Relaxed structures: P6/mmm LaCu2(10-11) on Fm-3m Cu(110)

3 cells of LaCu2(10-11) on 8 of Cu(110), with [01-1-1] along [3-3-2]; the film is strained by +4.8% and +0.2% in the plane and −3.1% along its normal. The learned potential PET-MAD placed the film on the substrate, for up to three pairs of terminations. DFT then relaxed up to 6 Å on each side of the interface, with the rest of the substrate held and the rest of the film rigid, and the same atoms of each slab alone.

The interface (110 Cu and 15 La atoms), relaxed in r2SCAN+rVV10:
125
Lattice="-7.5718 -3.5694 0 5.0479 -7.1388 0 0 0 38.4" pbc="T T F"
Cu -3.782 -8.925 7.5
Cu -1.258 -8.925 7.5
Cu -6.306 -5.356 7.5
Cu -3.782 -5.356 7.5
Cu -1.258 -5.356 7.5
Cu 1.266 -5.356 7.5
Cu -3.782 -1.787 7.5
Cu -1.258 -1.787 7.5
Cu -5.044 -7.141 8.636
Cu -2.52 -7.141 8.636
Cu 0.004 -7.141 8.636
Cu 2.528 -7.141 8.636
Cu -7.568 -3.571 8.636
Cu -5.044 -3.571 8.636
Cu -2.52 -3.571 8.636
Cu 0.004 -3.571 8.636
Cu -3.781 -8.923 9.933
Cu -1.257 -8.923 9.933
Cu -6.305 -5.354 9.933
Cu -3.781 -5.354 9.933
Cu -1.257 -5.354 9.933
Cu 1.267 -5.354 9.933
Cu -3.781 -1.785 9.933
Cu -1.257 -1.785 9.933
Cu -5.046 -7.139 11.168
Cu -2.523 -7.139 11.168
Cu 0.001 -7.139 11.168
Cu 2.525 -7.139 11.168
Cu -7.57 -3.57 11.168
Cu -5.046 -3.57 11.168
Cu -2.523 -3.57 11.168
Cu 0.001 -3.57 11.168
Cu -1.262 -8.924 12.406
Cu -3.786 -5.354 12.406
Cu -1.262 -5.354 12.406
Cu 1.262 -5.354 12.406
Cu 3.786 -5.354 12.406
Cu -3.786 -1.785 12.406
Cu -1.262 -1.785 12.406
Cu 1.262 -1.785 12.406
Cu -5.046 -7.132 13.665
Cu -2.529 -7.144 13.666
Cu -0.008 -7.147 13.665
Cu 2.519 -7.139 13.68
Cu -5.048 -3.57 13.684
Cu -2.527 -3.558 13.667
Cu -0.001 -3.559 13.668
Cu 0.001 -0.005 13.678
Cu -1.273 -8.942 14.93
Cu 1.255 -8.921 14.939
Cu 1.255 -5.355 14.909
Cu 3.78 -5.369 14.931
Cu -6.311 -5.341 14.942
Cu -3.784 -5.343 14.934
Cu -1.268 -5.344 14.905
Cu -1.264 -1.772 14.93
Cu -0.006 -7.143 16.143
Cu 2.519 -3.566 16.144
Cu 2.518 -7.161 16.209
Cu -2.519 -7.149 16.154
Cu -5.047 -3.566 16.211
Cu -2.544 -3.539 16.161
Cu -0.017 -3.543 16.166
Cu -0.005 -0.005 16.212
Cu -3.775 -8.929 17.429
Cu -3.823 -5.418 17.447
Cu -1.312 -5.314 17.378
Cu 1.288 -5.321 17.371
Cu -1.224 -8.924 17.478
Cu -1.298 -1.769 17.515
Cu 1.24 -1.794 17.483
Cu 1.237 -8.898 17.555
Cu -2.499 -7.181 18.641
Cu -0.005 -6.905 18.566
Cu -2.586 -3.646 18.613
Cu -2.506 -10.694 18.722
Cu -5.021 -3.621 18.7
Cu 0.017 -3.608 18.653
Cu 2.47 -3.601 18.654
Cu 2.421 -7.108 18.759
Cu 3.671 -5.454 19.885
Cu -1.331 -5.32 19.959
Cu -6.183 -5.227 20.057
Cu 1.165 -5.202 20.211
La -0.357 -8.512 20.694
La -1.345 -2.134 20.715
Cu -3.674 -3.849 20.793
La -3.887 -6.568 21.136
Cu -2.481 -10.393 21.169
Cu 1.01 -3.492 22.314
Cu -2.376 -8.551 22.846
Cu -3.267 -2.448 22.807
La 2.521 -6.369 23.007
La -1.462 -5.159 23.169
La -5.742 -4.176 23.266
Cu -0.047 -8.133 23.642
Cu -0.859 -2.153 23.606
Cu -4.241 -7.078 23.809
Cu 0.407 -6.352 25.296
Cu -3.8 -5.162 25.296
Cu -0.435 -0.403 25.296
La -2.219 -8.013 25.731
La 1.146 -3.254 25.731
La -3.06 -2.064 25.731
Cu 2.729 -6.111 26.162
Cu -1.478 -4.921 26.162
Cu -5.684 -3.731 26.162
Cu -0.236 -9.143 27.904
Cu -4.442 -7.953 27.904
Cu -1.077 -3.194 27.904
La 4.701 -7.224 28.244
La 0.495 -6.034 28.244
La -3.712 -4.844 28.244
Cu -2.117 -7.72 28.812
Cu 1.248 -2.96 28.812
Cu -2.958 -1.771 28.812
Cu 2.496 -7.026 30.432
Cu -1.711 -5.836 30.432
Cu -5.917 -4.646 30.432
La -0.108 -8.706 30.827
La -4.314 -7.517 30.827
La -0.949 -2.757 30.827
Cu -2.738 -10.304 31.062
Cu 0.627 -5.544 31.062
Cu -3.58 -4.355 31.062

The strained slab of P6/mmm LaCu2(10-11) alone (30 Cu and 15 La atoms), relaxed in r2SCAN+rVV10:
45
Lattice="-7.5718 -3.5694 0 5.0479 -7.1388 0 0 0 24" pbc="T T F"
Cu 2.581 -6.663 6.687
Cu -1.625 -5.474 6.687
Cu -5.832 -4.284 6.687
La -0.047 -8.276 6.906
La -4.254 -7.086 6.906
La -0.888 -2.327 6.906
Cu -2.66 -9.975 7.284
Cu 0.706 -5.216 7.284
Cu -3.501 -4.026 7.284
Cu -2.262 -8.101 8.888
Cu 1.104 -3.342 8.888
Cu -3.103 -2.152 8.888
La 2.68 -6.245 9.486
La -1.526 -5.056 9.486
La -5.733 -3.866 9.486
Cu 0.04 -7.95 9.829
Cu -4.167 -6.76 9.829
Cu -0.801 -2.001 9.829
Cu 0.419 -6.244 11.565
Cu -3.787 -5.054 11.565
Cu -0.422 -0.295 11.565
La -2.206 -7.905 11.999
La 1.159 -3.146 11.999
La -3.048 -1.956 11.999
Cu 2.742 -6.003 12.431
Cu -1.465 -4.813 12.431
Cu -5.672 -3.624 12.431
Cu -0.223 -9.035 14.172
Cu -4.43 -7.846 14.172
Cu -1.064 -3.086 14.172
La 4.714 -7.116 14.512
La 0.508 -5.927 14.512
La -3.699 -4.737 14.512
Cu -2.104 -7.612 15.08
Cu 1.261 -2.853 15.08
Cu -2.946 -1.663 15.08
Cu 2.509 -6.918 16.701
Cu -1.698 -5.729 16.701
Cu -5.905 -4.539 16.701
La -0.095 -8.599 17.095
La -4.301 -7.409 17.095
La -0.936 -2.65 17.095
Cu -2.726 -10.196 17.331
Cu 0.64 -5.437 17.331
Cu -3.567 -4.247 17.331
